Relaxed structures: I4/mmm BaO2(001) on Fd-3m Si(110)

6 cells of BaO2(001) on 4 of Si(110), with [110] along [001]; the film is strained by +1.3% and −4.5% in the plane and +1.1% along its normal. The learned potential PET-MAD placed the film on the substrate, for up to three pairs of terminations. DFT then relaxed up to 6 Å on each side of the interface, with the rest of the substrate held and the rest of the film rigid, and the same atoms of each slab alone.

The interface (36 Ba, 8 H, 72 O and 96 Si atoms), relaxed in r2SCAN+rVV10:
212
Lattice="0 5.431 0 -15.3612 0 0 0 0 57.6" pbc="T T F"
H -15.353 2.223 6.965
H -11.513 2.223 6.965
H -7.673 2.223 6.965
H -3.832 2.223 6.965
H -13.43 4.58 6.965
H -9.589 4.58 6.965
H -5.749 4.58 6.965
H -1.909 4.58 6.965
Si -13.434 0.02 8.18
Si -9.593 0.02 8.18
Si -5.753 0.02 8.18
Si -1.913 0.02 8.18
Si -15.353 1.355 8.181
Si -11.513 1.355 8.181
Si -7.672 1.355 8.181
Si -3.832 1.355 8.181
Si -15.355 2.723 10.081
Si -11.515 2.723 10.081
Si -7.675 2.723 10.081
Si -3.834 2.723 10.081
Si -13.434 4.077 10.079
Si -9.594 4.077 10.079
Si -5.754 4.077 10.079
Si -1.913 4.077 10.079
Si -13.439 0.004 11.995
Si -9.598 0.004 11.995
Si -5.758 0.004 11.995
Si -1.918 0.004 11.995
Si -15.357 1.359 11.993
Si -11.517 1.359 11.993
Si -7.677 1.359 11.993
Si -3.836 1.359 11.993
Si -11.521 2.716 13.908
Si -7.681 2.716 13.908
Si -3.84 2.716 13.908
Si 0 2.716 13.908
Si -13.441 4.073 13.908
Si -9.601 4.073 13.908
Si -5.76 4.073 13.908
Si -1.92 4.073 13.908
Si -13.441 0 15.828
Si -9.601 0 15.828
Si -5.76 0 15.828
Si -1.92 0 15.828
Si -11.521 1.358 15.828
Si -7.681 1.358 15.828
Si -3.84 1.358 15.828
Si 0 1.358 15.828
Si -11.521 2.716 17.748
Si -7.681 2.716 17.748
Si -3.84 2.716 17.748
Si 0 2.716 17.748
Si -13.441 4.073 17.748
Si -9.601 4.073 17.748
Si -5.76 4.073 17.748
Si -1.92 4.073 17.748
Si -13.441 0 19.668
Si -9.601 0 19.668
Si -5.76 0 19.668
Si -1.92 0 19.668
Si -11.521 1.358 19.668
Si -7.681 1.358 19.668
Si -3.84 1.358 19.668
Si 0 1.358 19.668
Si -11.521 2.716 21.588
Si -7.681 2.716 21.588
Si -3.84 2.716 21.588
Si 0 2.716 21.588
Si -13.441 4.073 21.588
Si -9.601 4.073 21.588
Si -5.76 4.073 21.588
Si -1.92 4.073 21.588
Si -13.441 0 23.509
Si -9.601 0 23.509
Si -5.76 0 23.509
Si -1.92 0 23.509
Si -11.521 1.358 23.509
Si -7.681 1.358 23.509
Si -3.84 1.358 23.509
Si 0 1.358 23.509
Si -15.348 2.739 25.43
Si -11.518 2.724 25.413
Si -7.73 2.722 25.442
Si -1.953 4.042 25.418
Si -13.404 4.109 25.425
Si -9.646 4.116 25.439
Si -5.777 4.053 25.436
Si -3.864 2.68 25.451
Si -13.327 0.071 27.35
Si -0.033 1.207 27.263
Si -7.728 1.256 27.333
Si -5.764 5.417 27.342
Si -1.985 5.376 27.331
Si -3.863 1.393 27.433
Si -9.742 5.42 27.427
Si -11.522 1.726 27.546
Si -13.206 3.552 28.668
Si -0.043 2.889 28.804
Si -7.828 2.961 28.889
Si -10.079 3.502 28.865
Si -3.901 2.738 29.424
Si -5.837 4.189 29.38
Si -1.956 4.151 29.379
Si -11.802 2.887 30.372
O -1.628 4.946 30.7
O -5.966 5.042 30.7
O -3.869 2.077 30.861
O -12.187 4.07 31.589
O -9.674 1.115 32.041
O -14.676 1.276 31.967
Ba -15.098 3.928 32.633
Ba -6.897 1.038 32.78
Ba -2.19 1.121 32.761
Ba -9.425 3.788 32.835
Ba -12.229 0.929 32.937
Ba -4.537 3.817 32.881
O -12.218 3.611 33.011
O -14.83 1.229 33.428
O -7.096 3.719 33.407
O -9.593 1.072 33.509
O -2.006 3.748 33.489
O -4.567 1.006 33.59
O -9.755 3.808 35.446
O -14.719 3.853 35.438
O -12.233 1.077 35.458
O -7.155 1.066 35.453
O -1.971 1.076 35.458
O -4.561 3.789 35.473
Ba -4.558 1.075 36.142
Ba -7.109 3.783 36.088
Ba -1.997 3.797 36.085
Ba -14.833 1.114 36.169
Ba -9.644 1.086 36.208
Ba -12.249 3.796 36.293
O -12.238 1.084 36.928
O -7.118 1.084 36.928
O -1.997 1.084 36.928
O -14.798 3.8 36.928
O -9.678 3.8 36.928
O -4.558 3.8 36.928
O -14.798 1.085 38.88
O -9.678 1.085 38.88
O -4.557 1.085 38.88
O -12.238 3.8 38.88
O -7.117 3.8 38.88
O -1.997 3.8 38.88
Ba -12.238 1.087 39.627
Ba -7.117 1.087 39.627
Ba -1.997 1.087 39.627
Ba -14.798 3.803 39.627
Ba -9.678 3.803 39.627
Ba -4.557 3.803 39.627
O -14.798 1.084 40.373
O -9.678 1.084 40.373
O -4.558 1.084 40.373
O -12.238 3.8 40.373
O -7.118 3.8 40.373
O -1.997 3.8 40.373
O -12.238 1.085 42.325
O -7.117 1.085 42.325
O -1.997 1.085 42.325
O -14.798 3.8 42.325
O -9.678 3.8 42.325
O -4.557 3.8 42.325
Ba -14.798 1.087 43.072
Ba -9.678 1.087 43.072
Ba -4.557 1.087 43.072
Ba -12.238 3.803 43.072
Ba -7.117 3.803 43.072
Ba -1.997 3.803 43.072
O -12.238 1.084 43.818
O -7.118 1.084 43.818
O -1.997 1.084 43.818
O -14.798 3.8 43.818
O -9.678 3.8 43.818
O -4.558 3.8 43.818
O -14.798 1.085 45.77
O -9.678 1.085 45.77
O -4.557 1.085 45.77
O -12.238 3.8 45.77
O -7.117 3.8 45.77
O -1.997 3.8 45.77
Ba -12.237 1.083 46.503
Ba -7.117 1.083 46.503
Ba -1.997 1.083 46.503
Ba -14.798 3.798 46.503
Ba -9.677 3.798 46.503
Ba -4.557 3.798 46.503
O -14.799 1.087 47.25
O -9.679 1.087 47.25
O -4.558 1.087 47.25
O -12.239 3.802 47.25
O -7.119 3.802 47.25
O -1.998 3.802 47.25
O -12.241 1.079 49.179
O -7.12 1.079 49.179
O -2 1.079 49.179
O -14.801 3.794 49.179
O -9.681 3.794 49.179
O -4.56 3.794 49.179
Ba -14.799 1.075 49.916
Ba -9.679 1.075 49.916
Ba -4.558 1.075 49.916
Ba -12.239 3.79 49.916
Ba -7.119 3.79 49.916
Ba -1.998 3.79 49.916
O -12.239 1.075 50.674
O -7.119 1.075 50.674
O -1.999 1.075 50.674
O -14.8 3.79 50.674
O -9.679 3.79 50.674
O -4.559 3.79 50.674

The strained slab of I4/mmm BaO2(001) alone (36 Ba and 72 O atoms), relaxed in r2SCAN+rVV10:
108
Lattice="0 5.431 0 -15.3612 0 0 0 0 32" pbc="T T F"
O -14.882 1.102 6.661
O -9.762 1.102 6.661
O -4.641 1.102 6.661
O -12.322 3.818 6.661
O -7.201 3.818 6.661
O -2.081 3.818 6.661
Ba -12.322 1.103 7.431
Ba -7.201 1.103 7.431
Ba -2.081 1.103 7.431
Ba -14.882 3.818 7.431
Ba -9.761 3.818 7.431
Ba -4.641 3.818 7.431
O -14.882 1.104 8.152
O -9.762 1.104 8.152
O -4.641 1.104 8.152
O -12.322 3.819 8.152
O -7.202 3.819 8.152
O -2.081 3.819 8.152
O -12.322 1.108 10.099
O -7.201 1.108 10.099
O -2.081 1.108 10.099
O -14.882 3.823 10.099
O -9.761 3.823 10.099
O -4.641 3.823 10.099
Ba -14.882 1.106 10.838
Ba -9.761 1.106 10.838
Ba -4.641 1.106 10.838
Ba -12.321 3.822 10.838
Ba -7.201 3.822 10.838
Ba -2.081 3.822 10.838
O -12.321 1.107 11.58
O -7.201 1.107 11.58
O -2.08 1.107 11.58
O -14.881 3.823 11.58
O -9.761 3.823 11.58
O -4.641 3.823 11.58
O -14.881 1.108 13.532
O -9.761 1.108 13.532
O -4.64 1.108 13.532
O -12.321 3.823 13.532
O -7.2 3.823 13.532
O -2.08 3.823 13.532
Ba -12.321 1.11 14.279
Ba -7.2 1.11 14.279
Ba -2.08 1.11 14.279
Ba -14.881 3.826 14.279
Ba -9.761 3.826 14.279
Ba -4.64 3.826 14.279
O -14.881 1.107 15.025
O -9.761 1.107 15.025
O -4.641 1.107 15.025
O -12.321 3.823 15.025
O -7.201 3.823 15.025
O -2.08 3.823 15.025
O -12.321 1.108 16.977
O -7.2 1.108 16.977
O -2.08 1.108 16.977
O -14.881 3.823 16.977
O -9.761 3.823 16.977
O -4.64 3.823 16.977
Ba -14.881 1.11 17.724
Ba -9.761 1.11 17.724
Ba -4.64 1.11 17.724
Ba -12.321 3.826 17.724
Ba -7.2 3.826 17.724
Ba -2.08 3.826 17.724
O -12.321 1.107 18.47
O -7.201 1.107 18.47
O -2.08 1.107 18.47
O -14.881 3.823 18.47
O -9.761 3.823 18.47
O -4.641 3.823 18.47
O -14.881 1.108 20.422
O -9.761 1.108 20.422
O -4.64 1.108 20.422
O -12.321 3.823 20.422
O -7.2 3.823 20.422
O -2.08 3.823 20.422
Ba -12.32 1.106 21.155
Ba -7.2 1.106 21.155
Ba -2.08 1.106 21.155
Ba -14.881 3.821 21.155
Ba -9.76 3.821 21.155
Ba -4.64 3.821 21.155
O -14.882 1.109 21.902
O -9.762 1.109 21.902
O -4.641 1.109 21.902
O -12.322 3.825 21.902
O -7.202 3.825 21.902
O -2.081 3.825 21.902
O -12.324 1.101 23.831
O -7.203 1.101 23.831
O -2.083 1.101 23.831
O -14.884 3.817 23.831
O -9.764 3.817 23.831
O -4.643 3.817 23.831
Ba -14.882 1.098 24.568
Ba -9.762 1.098 24.568
Ba -4.641 1.098 24.568
Ba -12.322 3.813 24.568
Ba -7.202 3.813 24.568
Ba -2.081 3.813 24.568
O -12.322 1.098 25.326
O -7.202 1.098 25.326
O -2.082 1.098 25.326
O -14.883 3.813 25.326
O -9.762 3.813 25.326
O -4.642 3.813 25.326
